Relaxed point defects in Ga4SbAs3 (P-43m)

Each is one defect in a periodic cell, named by the atoms that it adds and removes. Nearby atoms may have rearranged, and its site needn't be the most stable one. Unless it was free, the lattice is the bulk crystal's, which may come from another functional.

One interstitial P atom (As18Ga24PSb6, atomic moments summing to 0.5 μB), loosely relaxed in r2SCAN+rVV10:
49
Lattice="-5.7645 -5.7645 5.7645 -5.7645 5.7645 5.7645 -5.7645 0 -11.5289" pbc="T T T"
Ga -7.196 1.405 -7.421
As -8.638 2.677 -5.957
As -8.62 -2.659 -5.928
Sb -5.661 0.064 -5.822
Ga -10.01 -3.872 -4.338
Ga -7.184 -1.395 -4.313
Ga -10.038 1.448 -4.303
Ga -12.941 4.253 -4.294
As -8.947 4.868 -3.188
As -11.578 -2.737 -2.878
As -8.633 0.014 -2.887
As -11.6 2.739 -2.864
As -5.713 2.799 -2.87
As -5.649 -2.685 -2.834
As -2.756 0.063 -2.848
Ga -15.786 -1.496 -1.489
Ga -4.161 -1.353 -1.462
Ga -13.136 1.45 -1.486
Ga -7.25 1.469 -1.473
Ga -10.092 -1.355 -1.443
Ga -7.222 -3.892 -1.327
Ga -10.161 3.992 -1.32
Sb -5.744 0.031 0.028
As -8.69 -2.68 0.125
Sb -17.133 0.049 0.108
Sb -11.635 0.043 0.09
As -8.623 2.786 0.101
Ga -12.921 -1.867 1.266
Ga -4.263 1.577 1.443
Ga -9.933 -4.272 1.514
Ga -7.233 4.305 1.484
Ga -7.244 -1.386 1.581
Ga -10.085 1.495 1.595
P -13.858 1.13 2.487
As -2.844 0.03 2.715
As -5.74 -2.828 2.875
As -5.762 2.918 2.878
As -8.656 0.052 2.95
Ga -4.25 -1.345 4.133
Ga -7.134 -4.241 4.338
Ga -10.065 -1.449 4.261
Ga -7.255 1.548 4.285
As -8.64 -2.831 5.728
Sb -5.771 0.012 5.714
Sb -11.603 0.069 5.695
As -8.62 2.929 5.761
Ga -7.3 -1.41 7.223
Ga -10.078 1.528 7.208
As -8.727 0.014 8.613

One interstitial P atom (As18Ga24PSb6, charge +2, atomic moments summing to 0.6 μB), loosely relaxed in r2SCAN+rVV10:
49
Lattice="-5.7645 -5.7645 5.7645 -5.7645 5.7645 5.7645 -5.7645 0 -11.5289" pbc="T T T"
Ga -7.166 1.443 -7.432
As -8.758 2.753 -6.075
As -8.625 -2.871 -5.792
Sb -5.801 0.058 -5.75
Ga -10.003 -4.294 -4.337
Ga -7.29 -1.463 -4.287
Ga -12.989 -1.433 -4.294
Ga -10.052 1.536 -4.277
As -11.489 -2.867 -2.976
As -11.519 2.976 -2.958
As -5.818 -2.831 -2.87
As -8.669 0.034 -2.897
As -2.892 0.025 -2.884
As -5.68 2.81 -2.723
Ga -10.003 -1.559 -1.552
Ga -12.998 1.584 -1.583
Ga -4.282 -1.466 -1.52
Ga -7.316 1.46 -1.431
Ga -10.107 4.27 -1.438
Ga -7.211 -4.139 -1.34
Sb -11.5 -0.012 -0.092
Sb -5.767 -0.014 -0.007
As -8.752 2.834 0.007
As -8.654 -2.796 0.076
P -13.974 -0.822 0.108
Ga -1.532 -1.466 1.408
Ga -4.265 1.484 1.442
Ga -10.021 -4.256 1.482
Ga -7.252 -1.421 1.546
Ga -7.348 4.275 1.452
Ga -10.095 1.501 1.611
Ga -12.77 -1.229 2.108
As -5.885 2.815 2.737
As -2.895 -0.014 2.829
As -5.767 -2.844 2.882
As -8.684 0.001 2.928
As -14.478 0.17 3.126
Ga -4.453 4.256 4.033
Ga -7.243 -4.242 4.248
Ga -4.265 -1.479 4.264
Ga -7.29 1.512 4.265
Ga -9.989 -1.485 4.379
Sb -5.747 0.051 5.723
As -8.679 2.892 5.727
As -8.592 -2.881 5.797
Sb -11.546 -0.003 5.799
Ga -10.063 1.537 7.242
As -8.648 0.035 8.6
Sb -11.525 -0.011 11.473

One interstitial B atom (As18BGa24Sb6, charge +3), loosely relaxed in r2SCAN+rVV10:
49
Lattice="-5.7645 -5.7645 5.7645 -5.7645 5.7645 5.7645 -5.7645 0 -11.5289" pbc="T T T"
Ga -7.31 1.449 -7.247
Sb -11.531 -0.054 -5.753
Sb -5.753 0.017 -5.794
As -8.698 2.838 -5.794
As -8.565 -3.042 -5.622
Ga -10.026 1.429 -4.299
Ga -10.33 -4.215 -4.216
Ga -7.161 -1.492 -4.202
As -11.501 2.885 -2.972
As -8.633 0.006 -2.875
As -2.856 -0.001 -2.892
As -11.66 -2.794 -2.792
As -5.66 -2.802 -2.817
As -5.708 2.831 -2.845
Ga -13.018 1.46 -1.704
Ga -7.184 -4.166 -1.49
Ga -10 -1.515 -1.524
Ga -7.215 1.454 -1.481
Ga -4.181 -1.44 -1.439
Ga -10.115 4.13 -1.411
As -8.67 -2.871 0.006
Sb -5.739 -0.009 0.018
Sb -0.052 -0.007 -0.035
As -8.593 2.856 -0.008
Sb -11.601 0.069 0.068
B -13.529 1.01 0.991
Ga -10.014 -4.301 1.492
Ga -12.985 -1.716 1.467
Ga -7.263 -1.472 1.465
Ga -4.294 1.508 1.499
Ga -7.238 4.274 1.505
Ga -10 1.549 1.559
As -14.31 0.148 2.707
As -5.8 -2.921 2.829
As -2.87 -0.02 2.848
As -8.633 -0.007 2.873
As -5.755 2.89 2.897
Ga -4.395 -1.433 4.108
Ga -7.283 -4.256 4.255
Ga -10.019 -1.473 4.274
Ga -7.228 1.47 4.254
Sb -11.568 -0.022 5.721
As -8.67 -2.898 5.754
As -8.626 2.841 5.752
Ga -7.326 -1.488 7.225
Ga -10.083 1.492 7.188
Ga -7.284 4.259 7.213
As -8.724 -0.014 8.589
Ga -10.05 -1.478 10.042

One interstitial B atom (As18BGa24Sb6, charge -1), loosely relaxed in r2SCAN+rVV10:
49
Lattice="-5.7645 -5.7645 5.7645 -5.7645 5.7645 5.7645 -5.7645 0 -11.5289" pbc="T T T"
Ga -7.299 1.371 -7.275
Ga -10.015 -1.588 -7.243
As -8.568 2.979 -5.922
As -8.606 -3.039 -5.826
Sb -5.884 -0.098 -5.673
Sb -11.436 -0.036 -5.723
Ga -10.044 1.791 -4.469
Ga -10.023 -4.384 -4.324
Ga -12.958 -1.557 -4.259
Ga -7.356 -1.682 -4.189
Ga -4.316 1.338 -4.193
As -11.559 -3.081 -2.905
As -11.624 2.965 -2.95
B -8.665 -0.961 -2.8
As -2.909 -0.063 -2.782
As -9.212 0.882 -2.45
Ga -12.928 1.394 -1.553
Ga -9.905 -1.928 -1.485
Ga -4.308 -1.619 -1.508
Ga -7.183 1.692 -1.456
Ga -10.096 4.255 -1.458
Sb -11.357 -0.136 -0.143
Sb -5.841 -0.075 -0.084
As -8.601 -3.155 0.136
As -8.63 2.954 0.091
Ga -12.939 -1.448 1.429
Ga -9.978 1.387 1.441
Ga -4.338 1.431 1.422
Ga -7.255 -1.587 1.486
Ga -1.585 -1.459 1.458
Ga -7.271 4.299 1.577
As -11.496 2.712 2.845
As -5.743 -2.946 2.875
As -11.45 -2.846 2.856
As -14.413 -0.081 2.879
As -8.58 -0.054 2.878
As -2.977 -0.038 2.853
As -5.764 2.839 2.856
Ga -7.238 -4.316 4.287
Ga -9.957 -1.521 4.277
Ga -12.978 1.36 4.275
Ga -7.194 1.416 4.286
As -8.641 2.824 5.738
Sb -5.758 5.677 5.717
As -8.609 -2.933 5.773
Sb -11.493 -0.099 5.784
Ga -10.016 1.449 7.217
As -8.607 -0.027 8.57
Ga -10.017 -1.485 9.914

One interstitial B atom (As18BGa24Sb6, charge -3), loosely relaxed in r2SCAN+rVV10:
49
Lattice="-5.7645 -5.7645 5.7645 -5.7645 5.7645 5.7645 -5.7645 0 -11.5289" pbc="T T T"
Ga -7.112 1.429 -7.503
As -8.581 2.645 -5.987
As -8.636 -2.543 -5.949
Sb -5.593 0.051 -5.885
Ga -7.152 -1.307 -4.338
Ga -9.984 1.454 -4.305
Ga -12.872 4.201 -4.304
Ga -9.782 -3.789 -4.175
As -9.067 4.84 -3.32
As -11.522 -2.648 -2.856
As -8.661 -0.022 -2.876
As -2.68 0.038 -2.883
As -5.608 2.688 -2.864
As -5.656 -2.609 -2.805
As -11.579 2.67 -2.818
Ga -7.391 -4.023 -1.682
Ga -4.137 -1.314 -1.462
Ga -7.243 1.417 -1.512
Ga -15.768 -1.488 -1.449
Ga -13.185 1.461 -1.445
Ga -10.059 3.989 -1.383
Ga -10.386 -0.993 -1.106
As -8.678 -2.719 -0.014
Sb -5.725 0.028 0.057
As -8.615 2.74 0.094
Sb -17 0.075 0.237
Sb -12.332 0.427 0.799
Ga -9.819 -4.294 1.44
Ga -12.954 -2.004 1.426
Ga -4.214 1.586 1.428
Ga -7.179 4.268 1.434
Ga -7.247 -1.5 1.507
Ga -10.12 1.541 1.615
B -13.996 0.922 2.429
As -2.8 0.024 2.672
As -5.719 -2.848 2.874
As -8.66 0.005 2.873
As -5.717 2.912 2.872
Ga -4.263 -1.286 4.1
Ga -7.27 1.522 4.215
Ga -10.048 -1.469 4.251
Ga -7.048 -4.33 4.376
Sb -11.639 0.092 5.591
As -8.598 -2.85 5.684
Sb -5.788 0.042 5.704
As -8.598 2.916 5.727
Ga -7.274 -1.452 7.22
Ga -10.089 1.506 7.161
As -8.729 -0.001 8.587

One interstitial B atom (As18BGa24Sb6, charge -2, atomic moments summing to 0.4 μB), loosely relaxed in r2SCAN+rVV10:
49
Lattice="-5.7645 -5.7645 5.7645 -5.7645 5.7645 5.7645 -5.7645 0 -11.5289" pbc="T T T"
Ga -7.349 1.329 -7.263
Ga -10.042 -1.617 -7.23
As -8.582 2.958 -5.894
As -8.597 -3.049 -5.833
Sb -5.903 -0.106 -5.652
Sb -11.417 -0.048 -5.677
Ga -10.034 1.775 -4.391
Ga -10.027 -4.378 -4.322
Ga -7.367 -1.691 -4.16
Ga -12.956 -1.586 -4.245
Ga -4.314 1.345 -4.2
As -11.611 -3.143 -2.889
As -11.633 2.987 -2.938
B -8.67 -1.002 -2.815
As -2.924 -0.053 -2.765
As -9.111 0.871 -2.427
Ga -9.939 -1.942 -1.569
Ga -12.93 1.394 -1.56
Ga -4.329 -1.63 -1.512
Ga -7.155 1.792 -1.5
Ga -10.099 4.273 -1.442
Sb -11.327 -0.13 -0.184
Sb -5.876 -0.054 -0.135
As -8.635 -3.141 0.107
As -8.613 2.983 0.101
Ga -7.258 -1.589 1.449
Ga -12.925 -1.422 1.399
Ga -9.939 1.371 1.431
Ga -4.373 1.417 1.404
Ga -1.6 -1.448 1.47
Ga -7.278 4.315 1.605
As -11.394 -2.778 2.833
As -11.474 2.684 2.819
As -5.759 -2.957 2.861
As -14.409 -0.081 2.876
As -3.032 -0.056 2.859
As -8.527 -0.044 2.881
As -5.756 2.845 2.865
Ga -7.251 -4.315 4.29
Ga -9.922 -1.483 4.279
Ga -12.979 1.38 4.27
Ga -7.16 1.423 4.316
As -8.646 2.824 5.741
Sb -5.763 5.675 5.716
As -8.617 -2.935 5.779
Sb -11.5 -0.094 5.785
Ga -10.011 1.438 7.223
As -8.598 -0.039 8.571
Ga -10.003 -1.495 9.929

One interstitial B atom (As18BGa24Sb6, atomic moments summing to 0.6 μB), loosely relaxed in r2SCAN+rVV10:
49
Lattice="-5.7645 -5.7645 5.7645 -5.7645 5.7645 5.7645 -5.7645 0 -11.5289" pbc="T T T"
Ga -10.023 -1.583 -7.251
Ga -7.313 1.365 -7.248
As -8.631 -3.059 -5.842
As -8.612 2.918 -5.839
Sb -11.48 -0.071 -5.724
Sb -5.87 -0.094 -5.67
Ga -10.196 1.759 -4.417
Ga -10.042 -4.387 -4.317
Ga -7.269 -1.785 -4.26
Ga -13 -1.576 -4.261
Ga -4.299 1.373 -4.226
As -11.591 -3.079 -2.907
B -8.599 -1.033 -2.926
As -11.646 2.986 -2.898
As -2.898 -0.037 -2.806
As -8.941 0.818 -2.584
Ga -9.955 -1.864 -1.57
Ga -12.968 1.386 -1.563
Ga -4.295 -1.592 -1.515
Ga -10.078 4.298 -1.454
Ga -7.105 1.769 -1.329
Sb -11.378 -0.119 -0.159
Sb -5.806 -0.066 -0.052
As -8.623 -3.071 0.072
As -8.643 2.979 0.118
Ga -12.958 -1.464 1.425
Ga -9.969 1.373 1.444
Ga -7.25 -1.573 1.483
Ga -1.587 -1.461 1.459
Ga -4.318 1.44 1.454
Ga -7.249 4.301 1.595
As -11.453 -2.832 2.849
As -5.749 -2.946 2.868
As -14.399 -0.064 2.866
As -8.583 -0.061 2.877
As -2.967 -0.044 2.868
As -11.463 2.693 2.862
As -5.763 2.831 2.881
Ga -7.242 -4.304 4.283
Ga -9.972 -1.504 4.281
Ga -12.988 1.374 4.284
Ga -7.211 1.419 4.289
As -8.648 2.827 5.744
Sb -5.777 5.686 5.723
As -8.632 -2.936 5.763
Sb -11.504 -0.083 5.789
Ga -10.018 1.439 7.229
As -8.627 -0.061 8.593
Ga -10.029 -1.511 9.973

One interstitial B atom (As18BGa24Sb6, charge +2, atomic moments summing to 0.6 μB), loosely relaxed in r2SCAN+rVV10:
49
Lattice="-5.7645 -5.7645 5.7645 -5.7645 5.7645 5.7645 -5.7645 0 -11.5289" pbc="T T T"
As -8.659 0.094 -8.629
Ga -7.307 1.669 -7.239
As -8.704 -2.784 -5.802
Sb -5.814 0.079 -5.83
As -8.726 3.185 -5.772
Ga -10.168 -4.13 -4.381
Ga -12.979 -1.367 -4.263
Ga -7.297 -1.421 -4.311
Ga -10.063 1.636 -4.312
As -11.564 -2.789 -2.891
As -5.806 -2.815 -2.945
As -2.802 -0.065 -2.929
As -8.728 0.06 -2.921
As -11.613 2.938 -2.932
As -5.224 2.332 -2.357
Ga -7.299 -4.271 -1.67
Ga -4.303 -1.458 -1.551
Ga -13.158 1.601 -1.579
Ga -10.1 4.334 -1.61
Ga -10.123 -1.43 -1.476
Ga -7.389 1.373 -1.365
As -8.651 -2.863 -0.096
As -8.762 2.912 -0.061
Sb -11.792 0.022 -0.015
Sb -5.762 -0.048 0.047
B -13.56 -1.022 1.039
Ga -9.88 -4.393 1.368
Ga -10.167 1.493 1.445
Ga -7.257 4.217 1.408
Ga -7.287 -1.533 1.488
Ga -1.573 -1.426 1.468
Ga -4.258 1.529 1.46
Ga -12.306 -2.136 2.123
As -14.493 0.022 2.605
As -8.68 0.034 2.8
As -5.788 2.874 2.806
As -5.765 -2.866 2.869
Ga -7.299 -4.221 4.222
Ga -4.321 -1.399 4.227
Ga -7.304 1.541 4.213
Ga -9.892 -1.397 4.374
Sb -5.832 -5.72 5.724
Sb -11.623 0.016 5.662
Sb -5.771 0.113 5.719
As -8.694 2.932 5.707
As -8.552 -2.825 5.828
Ga -10.119 1.541 7.144
As -8.721 0.083 8.555
Ga -10.173 -1.365 9.884

One interstitial Fe atom (As18FeGa24Sb6, charge +2, atomic moments summing to 3.7 μB), relaxed in r2SCAN+rVV10:
49
Lattice="-5.7645 -5.7645 5.7645 -5.7645 5.7645 5.7645 -5.7645 0 -11.5289" pbc="T T T"
Ga -7.252 -1.491 -10.01
As -8.632 0.018 -8.641
Ga -7.238 1.485 -7.246
Sb -11.516 -5.755 -5.761
As -8.635 -2.839 -5.755
Sb -11.512 0.024 -5.766
As -8.629 2.903 -5.751
Sb -5.751 0.023 -5.743
Ga -12.996 -1.474 -4.286
Ga -10.025 1.487 -4.26
Ga -10.048 -4.183 -4.203
Ga -7.219 -1.466 -4.233
As -5.746 -2.85 -2.855
As -8.634 0.019 -2.864
As -2.855 0.013 -2.86
As -11.483 2.911 -2.89
As -11.55 -2.845 -2.847
As -5.707 2.848 -2.823
Ga -7.216 -4.231 -1.468
Ga -10.011 -1.487 -1.489
Ga -4.252 -1.46 -1.472
Ga -7.255 1.493 -1.455
Ga -12.99 1.57 -1.536
Ga -10.034 4.286 -1.458
As -8.636 -2.864 0.013
Fe -14.422 -0.006 0.02
Sb -11.519 0.01 0.02
Sb -5.749 0.01 0.012
As -8.645 2.892 0.011
Ga -9.998 -4.271 1.498
Ga -7.249 -1.46 1.493
Ga -10.033 1.536 1.531
Ga -4.246 1.495 1.482
Ga -7.257 4.303 1.491
Ga -12.943 -1.555 1.595
As -5.795 2.852 2.847
As -5.759 -2.852 2.876
As -14.386 0.014 2.903
As -8.646 0.014 2.881
Ga -4.311 4.208 4.191
Ga -7.235 -4.228 4.259
Ga -10.006 -1.464 4.293
Ga -4.285 -1.469 4.252
Ga -7.267 1.495 4.289
As -8.623 -2.87 5.777
Sb -11.513 0.005 5.773
As -8.628 2.904 5.772
Ga -10.052 1.537 7.251
As -8.649 0.016 8.641

One interstitial Fe atom (As18FeGa24Sb6, charge +4, atomic moments summing to 3.7 μB), relaxed in r2SCAN+rVV10:
49
Lattice="-5.7645 -5.7645 5.7645 -5.7645 5.7645 5.7645 -5.7645 0 -11.5289" pbc="T T T"
As -8.653 -0.011 -8.634
Ga -7.244 1.473 -7.258
As -8.648 -2.881 -5.764
Sb -5.758 -0.001 -5.757
As -8.644 2.869 -5.764
Ga -7.221 -1.493 -4.253
Ga -10.044 1.47 -4.272
Ga -10.088 -4.195 -4.202
As -5.745 -2.858 -2.865
As -8.638 -0.013 -2.893
As -2.866 -0.01 -2.872
As -11.483 2.922 -2.927
As -11.567 -2.85 -2.847
As -5.707 2.83 -2.835
Ga -12.963 1.591 -1.566
Ga -7.214 -4.223 -1.485
Ga -10.009 -1.496 -1.508
Ga -4.257 -1.466 -1.48
Ga -7.279 1.492 -1.49
Ga -10.04 4.282 -1.479
As -8.646 -2.881 -0.008
Fe -14.4 0.009 -0.021
Sb -11.516 -0.002 0.01
Sb -5.761 0.004 -0.004
Sb -0.017 -0.001 -0.017
As -8.653 2.879 -0.015
Ga -10.006 -4.275 1.485
Ga -7.271 -1.463 1.476
Ga -1.519 -1.491 1.505
Ga -10.028 1.545 1.529
Ga -4.249 1.491 1.488
Ga -7.274 4.29 1.48
Ga -12.95 -1.582 1.56
As -5.821 2.828 2.83
As -5.783 -2.854 2.86
As -14.376 -0.011 2.87
As -8.66 -0.01 2.869
Ga -7.263 -4.215 4.236
Ga -4.351 4.174 4.212
Ga -10.019 -1.475 4.284
Ga -4.308 -1.493 4.253
Ga -7.286 1.492 4.282
As -8.638 -2.883 5.778
Sb -11.527 -0.019 5.764
Sb -5.771 -0.001 5.756
As -8.646 2.883 5.771
Ga -7.25 -1.483 7.246
Ga -10.079 1.54 7.252
As -8.679 -0.013 8.668

One interstitial Fe atom (As18FeGa24Sb6, atomic moments summing to 3.4 μB), relaxed in r2SCAN+rVV10:
49
Lattice="-5.7645 -5.7645 5.7645 -5.7645 5.7645 5.7645 -5.7645 0 -11.5289" pbc="T T T"
As -8.634 -0.005 -8.653
Ga -7.253 1.484 -7.255
As -8.648 -2.844 -5.76
Sb -5.741 0.007 -5.779
As -8.649 2.872 -5.764
Ga -7.238 -1.461 -4.269
Ga -10.038 1.481 -4.27
Ga -10.085 -4.202 -4.242
Ga -13.042 -1.462 -4.249
As -5.754 -2.853 -2.881
As -8.653 -0.003 -2.874
As -2.848 -0.003 -2.869
As -11.503 2.918 -2.909
As -11.565 -2.831 -2.849
As -14.435 0.015 -2.845
As -5.718 2.812 -2.847
Ga -7.231 -4.254 -1.507
Ga -10.031 -1.496 -1.474
Ga -4.262 -1.481 -1.487
Ga -7.263 1.476 -1.475
Ga -12.986 1.552 -1.509
Ga -10.016 4.297 -1.523
As -8.634 -2.893 -0.001
Fe -14.418 -0.019 0.003
Sb -11.514 0.009 0.009
Sb -5.761 -0.004 -0.004
As -8.645 2.896 -0.017
Ga -9.996 -4.301 1.494
Ga -12.954 -1.564 1.531
Ga -7.265 -1.473 1.482
Ga -10.043 1.537 1.495
Ga -4.258 1.47 1.472
Ga -7.255 4.263 1.484
As -14.39 0.016 2.837
As -5.803 2.812 2.839
As -5.776 -2.852 2.874
As -8.679 0.003 2.87
Ga -4.338 4.198 4.231
Ga -7.246 -4.23 4.268
Ga -10.035 -1.501 4.279
Ga -4.287 -1.468 4.264
Ga -7.288 1.466 4.27
Sb -5.777 -5.757 5.755
As -8.644 -2.871 5.775
Sb -11.527 -0.003 5.763
Sb -5.78 0.005 5.773
As -8.653 2.874 5.76
Ga -7.256 4.268 7.24
Ga -10.059 1.516 7.265

One interstitial Fe atom (As18FeGa24Sb6, charge -2, atomic moments summing to 1.9 μB), loosely relaxed in r2SCAN+rVV10:
49
Lattice="-5.7645 -5.7645 5.7645 -5.7645 5.7645 5.7645 -5.7645 0 -11.5289" pbc="T T T"
Ga -7.234 -1.468 -10.052
Ga -7.227 1.464 -7.266
As -8.573 -2.884 -5.917
Sb -11.519 -0.011 -5.751
As -8.638 2.846 -5.82
Sb -11.473 -5.718 -5.719
Sb -5.854 -0.051 -5.679
Ga -10.034 1.536 -4.288
Ga -9.984 -4.168 -4.202
Ga -7.425 -1.474 -4.105
As -11.551 -2.843 -2.868
As -2.854 -0.012 -2.875
As -5.714 2.842 -2.896
As -11.516 2.897 -2.912
As -8.724 0.134 -2.786
Ga -13.049 1.455 -1.642
Ga -7.36 -4.144 -1.519
Ga -4.259 -1.488 -1.483
Ga -7.232 1.551 -1.476
Ga -10.132 -1.403 -1.414
Ga -10.094 4.278 -1.437
As -8.697 -2.831 0.038
Sb -5.784 -0.015 0
As -8.601 2.928 -0.013
Sb -11.634 0.113 0.1
Ga -10.024 -4.32 1.475
Ga -13.035 -1.589 1.503
Ga -7.234 -1.526 1.517
Ga -9.889 1.472 1.495
Ga -4.278 1.467 1.493
Ga -7.218 4.309 1.485
Fe -13.371 1.864 1.859
As -11.38 2.866 2.804
As -5.756 -2.911 2.873
As -14.409 -0.119 2.896
As -8.585 -0.065 2.923
As -2.877 -0.006 2.867
As -5.768 2.879 2.884
Ga -7.236 -4.303 4.28
Ga -10.057 -1.483 4.276
Ga -4.284 -1.485 4.252
Ga -7.252 1.485 4.293
Ga -4.289 4.275 4.281
As -8.669 -2.909 5.741
Sb -11.586 0.056 5.687
As -8.629 2.892 5.784
Ga -7.279 -1.53 7.216
Ga -10.054 1.463 7.219
As -8.69 -0.08 8.566

One interstitial Fe atom (As18FeGa24Sb6, charge -4), loosely relaxed in r2SCAN+rVV10:
49
Lattice="-5.7645 -5.7645 5.7645 -5.7645 5.7645 5.7645 -5.7645 0 -11.5289" pbc="T T T"
Ga -7.351 1.397 -7.301
As -8.665 -2.961 -5.999
Sb -11.521 -0.083 -5.769
Sb -5.787 -0.03 -5.784
As -8.712 2.774 -5.815
Sb -11.347 -5.601 -5.603
Ga -7.317 -1.62 -4.413
Ga -12.918 4.308 -4.333
Ga -9.976 1.351 -4.22
Ga -9.395 -3.636 -3.644
As -11.757 -2.954 -2.957
As -2.845 0.057 -2.885
As -11.543 2.776 -2.922
As -5.724 -2.797 -2.808
As -8.519 0.049 -2.779
Fe -8.072 -2.304 -2.315
Ga -10.186 -1.585 -1.613
Ga -13.063 1.38 -1.622
Ga -4.188 -1.468 -1.51
Ga -7.231 1.609 -1.472
Ga -10.101 4.136 -1.476
As -8.657 -2.777 0.029
Sb -11.553 -0.03 -0.037
Sb -5.811 -0.037 -0.03
As -8.667 2.874 0.076
Ga -9.984 -4.254 1.406
Ga -13.038 -1.625 1.397
Ga -4.323 1.464 1.45
Ga -7.319 -1.475 1.542
Ga -10.138 1.521 1.548
Ga -7.266 4.303 1.498
As -11.478 -2.882 2.823
As -5.805 -2.9 2.849
As -14.5 -0.289 2.792
As -2.926 -0.056 2.803
As -8.654 0.066 2.92
As -5.785 2.878 2.879
Ga -13.205 1.348 4.117
Ga -10.071 -1.461 4.222
Ga -4.304 -1.54 4.166
Ga -7.184 -4.352 4.314
Ga -7.246 1.501 4.324
Ga -4.37 4.291 4.319
As -8.726 -2.932 5.665
Sb -11.593 0.041 5.696
As -8.606 2.909 5.802
Ga -7.384 -1.56 7.156
Ga -10.07 1.502 7.212
As -8.733 -0.081 8.553

One interstitial Fe atom (As18FeGa24Sb6, charge -3, atomic moments summing to 1.1 μB), loosely relaxed in r2SCAN+rVV10:
49
Lattice="-5.7645 -5.7645 5.7645 -5.7645 5.7645 5.7645 -5.7645 0 -11.5289" pbc="T T T"
Ga -7.333 1.431 -7.316
As -8.685 -2.92 -5.949
Sb -5.784 -0.021 -5.808
As -8.711 2.796 -5.828
Sb -11.333 -5.59 -5.593
Ga -7.312 -1.554 -4.387
Ga -10.037 1.403 -4.278
Ga -9.348 -3.6 -3.586
As -11.715 -2.92 -2.957
As -5.699 -2.839 -2.878
As -2.848 0.005 -2.874
As -11.567 2.803 -2.93
As -8.595 0.065 -2.845
Fe -7.979 -2.286 -2.191
Ga -10.172 -1.54 -1.585
Ga -13.079 1.427 -1.591
Ga -4.231 -1.484 -1.509
Ga -7.246 1.56 -1.497
Ga -10.096 4.15 -1.503
Sb -11.579 -0.016 -0.033
Sb -5.8 -0.024 -0.024
As -8.672 2.853 0.032
As -8.699 -2.822 0.063
Ga -10.005 -4.32 1.442
Ga -13.045 -1.619 1.406
Ga -7.303 -1.487 1.513
Ga -10.097 1.467 1.504
Ga -4.306 1.473 1.46
Ga -7.274 4.269 1.484
As -11.502 -2.911 2.819
As -5.817 -2.908 2.845
As -14.477 -0.246 2.807
As -2.914 -0.054 2.801
As -8.66 0.019 2.901
As -5.792 2.871 2.876
Ga -10.075 -1.497 4.223
Ga -4.311 -1.528 4.166
Ga -13.136 1.325 4.174
Ga -7.18 -4.375 4.317
Ga -7.265 1.485 4.292
Ga -4.385 4.304 4.315
As -8.707 -2.938 5.67
Sb -5.785 -0.078 5.74
Sb -11.561 0.002 5.725
As -8.627 2.898 5.768
Ga -7.382 -1.543 7.175
Ga -10.064 1.499 7.217
Ga -7.168 4.317 7.159
As -8.73 -0.056 8.576

One interstitial Fe atom (As18FeGa24Sb6, charge -1, atomic moments summing to 2.7 μB), relaxed in r2SCAN+rVV10:
49
Lattice="-5.7645 -5.7645 5.7645 -5.7645 5.7645 5.7645 -5.7645 0 -11.5289" pbc="T T T"
As -8.637 -0.007 -8.652
Ga -7.255 1.494 -7.259
As -8.646 -2.865 -5.764
Sb -11.532 0.006 -5.759
Sb -5.753 0.009 -5.772
As -8.647 2.885 -5.765
Ga -10.055 -4.283 -4.268
Ga -13.019 -1.483 -4.266
Ga -7.25 -1.47 -4.274
Ga -10.034 1.493 -4.269
As -11.53 -2.871 -2.882
As -5.762 -2.859 -2.878
As -8.652 -0.007 -2.878
As -2.868 0.008 -2.885
As -5.754 2.849 -2.871
As -11.533 2.887 -2.882
Ga -7.24 -4.261 -1.493
Ga -10.035 -1.505 -1.489
Ga -4.27 -1.476 -1.49
Ga -13.009 1.479 -1.493
Ga -7.271 1.487 -1.485
Ga -10.039 4.278 -1.501
As -8.633 -2.884 0.003
Fe -14.409 -0.019 0.005
Sb -11.484 0.003 0.007
Sb -5.762 0.016 -0.002
Sb -0.042 0.004 -0.016
As -8.643 2.893 0
Ga -10.018 -4.278 1.49
Ga -12.988 -1.496 1.515
Ga -7.26 -1.467 1.486
Ga -10.035 1.527 1.507
Ga -4.255 1.485 1.484
Ga -7.252 4.259 1.5
As -5.769 -2.857 2.87
As -14.406 0.002 2.891
As -8.66 0.016 2.887
As -5.764 2.849 2.87
Ga -7.258 -4.236 4.253
Ga -10.039 -1.497 4.268
Ga -4.278 -1.476 4.269
Ga -7.267 1.487 4.278
Ga -4.297 4.274 4.25
As -8.647 -2.871 5.76
Sb -11.532 -0.009 5.766
As -8.656 2.884 5.756
Ga -10.056 1.51 7.249
Ga -7.254 4.265 7.253
As -8.653 0.01 8.629

One interstitial Fe atom (As18FeGa24Sb6, charge +3, atomic moments summing to 4.4 μB), relaxed in r2SCAN+rVV10:
49
Lattice="-5.7645 -5.7645 5.7645 -5.7645 5.7645 5.7645 -5.7645 0 -11.5289" pbc="T T T"
Ga -7.274 -1.487 -10.009
As -8.64 0.014 -8.626
Ga -7.233 1.478 -7.246
As -8.637 -2.871 -5.754
Sb -11.516 0.019 -5.764
As -8.632 2.897 -5.752
Sb -5.75 0.019 -5.743
Ga -12.999 -1.473 -4.279
Ga -10.031 1.477 -4.259
Ga -10.08 -4.193 -4.193
Ga -7.212 -1.484 -4.24
As -5.739 -2.846 -2.852
As -14.42 0.015 -2.863
As -8.626 0.013 -2.879
As -2.858 0.013 -2.86
As -11.473 2.93 -2.909
As -11.557 -2.835 -2.835
As -5.698 2.846 -2.822
Ga -7.204 -4.227 -1.472
Ga -9.992 -1.488 -1.497
Ga -4.248 -1.457 -1.468
Ga -7.263 1.494 -1.468
Ga -12.953 1.578 -1.55
Ga -10.032 4.291 -1.462
As -8.634 -2.868 0.005
Fe -14.392 0.001 0.013
Sb -11.496 0.016 0.021
Sb -5.75 0.02 0.011
As -8.64 2.896 0.001
Ga -9.998 -4.271 1.494
Ga -7.257 -1.456 1.49
Ga -10.02 1.55 1.538
Ga -4.242 1.495 1.495
Ga -7.259 4.306 1.493
Ga -12.934 -1.56 1.576
As -5.803 2.85 2.846
As -5.768 -2.846 2.871
As -14.376 0.014 2.886
As -8.644 0.017 2.881
Ga -7.249 -4.215 4.249
Ga -4.33 4.206 4.215
Ga -10.006 -1.46 4.293
Ga -4.293 -1.484 4.258
Ga -7.269 1.496 4.295
Sb -5.773 -5.747 5.764
As -8.628 -2.869 5.786
Sb -11.514 0.002 5.775
As -8.634 2.897 5.781
Ga -10.064 1.538 7.261
